Relaxed structures: Fm-3m LiI(110) on P-4m2 AlInAs2(100) [zincblende (110)]

1 cell of LiI(110) on 1 of AlInAs2(100), with [1-10] along [010]; the film is strained by −1.2% and −1.9% in the plane and +1.0% along its normal. The learned potential PET-MAD placed the film on the substrate, for up to three pairs of terminations. DFT then relaxed up to 6 Å on each side of the interface, with the rest of the substrate held and the rest of the film rigid, and the same atoms of each slab alone.

The interface (6 Al, 12 As, 9 I, 6 In and 9 Li atoms), relaxed in r2SCAN+rVV10:
42
Lattice="4.1398 0 0 0 5.8982 0 0 0 56" pbc="T T F"
As 2.068 4.077 6.968
In 4.138 5.458 7.622
Al 2.072 2.947 9.15
As 0.001 1.599 9.214
As 2.074 4.267 11.271
In 0.004 5.884 11.31
As 0 1.601 13.355
Al 2.07 2.949 13.355
In 0 0 15.425
As 2.07 4.297 15.425
As 0 1.601 17.495
Al 2.07 2.949 17.495
In 0 0 19.565
As 2.07 4.297 19.565
As 0 1.601 21.635
Al 2.07 2.949 21.635
In 0 0 23.705
As 2.07 4.297 23.705
Al 2.076 2.932 25.748
As 0.006 1.578 25.804
As 2.082 4.338 27.773
In 0.012 0.033 27.946
Al 2.105 2.794 29.639
As 0.037 1.495 30.113
I 2.147 4.21 32.038
Li 2.292 1.102 32.123
I 0.155 1.174 34.223
Li 0.116 4.087 34.157
Li 2.234 1.177 36.332
I 2.218 4.126 36.29
I 0.154 1.178 38.44
Li 0.154 4.127 38.44
Li 2.224 1.178 40.572
I 2.224 4.127 40.572
I 0.154 1.178 42.704
Li 0.154 4.127 42.704
Li 2.226 1.178 44.721
I 2.223 4.119 44.811
I 0.157 1.182 46.863
Li 0.163 4.135 47.15
Li 2.226 1.186 48.685
I 2.231 4.128 49.112

The strained slab of Fm-3m LiI(110) alone (9 I and 9 Li atoms), relaxed in r2SCAN+rVV10:
18
Lattice="4.1398 0 0 0 5.8982 0 0 0 30.24" pbc="T T F"
I 2.236 4.135 6.581
Li 2.234 1.189 7.007
Li 0.167 4.142 8.543
I 0.165 1.19 8.828
I 2.236 4.133 10.881
Li 2.237 1.189 10.968
I 0.167 1.187 12.988
Li 0.167 4.136 12.988
Li 2.237 1.187 15.12
I 2.237 4.136 15.12
I 0.167 1.187 17.252
Li 0.167 4.136 17.252
Li 2.238 1.187 19.269
I 2.235 4.128 19.359
I 0.169 1.191 21.411
Li 0.175 4.144 21.698
Li 2.238 1.195 23.233
I 2.243 4.138 23.659

The interface (6 Al, 12 As, 9 I, 6 In and 9 Li atoms), relaxed in r2SCAN+rVV10:
42
Lattice="4.1398 0 0 0 5.8982 0 0 0 56" pbc="T T F"
As 4.136 1.471 6.855
Al 2.066 2.555 7.598
In 0.002 0.035 9.086
As 2.07 4.321 9.265
As 0 1.577 11.252
Al 2.07 2.933 11.307
In 0 0 13.35
As 2.07 4.297 13.35
As 0 1.601 15.42
Al 2.07 2.949 15.42
In 0 0 17.49
As 2.07 4.297 17.49
As 0 1.601 19.56
Al 2.07 2.949 19.56
In 0 0 21.63
As 2.07 4.297 21.63
As 0 1.601 23.7
Al 2.07 2.949 23.7
In 0.007 5.886 25.747
As 2.076 4.285 25.778
As 0.008 1.619 27.809
Al 2.078 2.967 27.887
In 0.019 5.652 29.585
As 2.091 4.126 30.037
Li 0.249 3.905 32.194
I 0.114 1.103 32.261
Li 2.21 1.01 34.282
I 2.247 3.994 34.307
I 0.17 1.046 36.422
Li 0.179 3.998 36.414
Li 2.244 1.047 38.541
I 2.244 3.996 38.541
I 0.175 1.047 40.673
Li 0.175 3.996 40.673
Li 2.244 1.047 42.805
I 2.244 3.996 42.805
Li 0.176 3.996 44.821
I 0.173 1.039 44.911
I 2.247 4 46.964
Li 2.253 1.055 47.251
Li 0.176 4.004 48.785
I 0.181 1.048 49.212
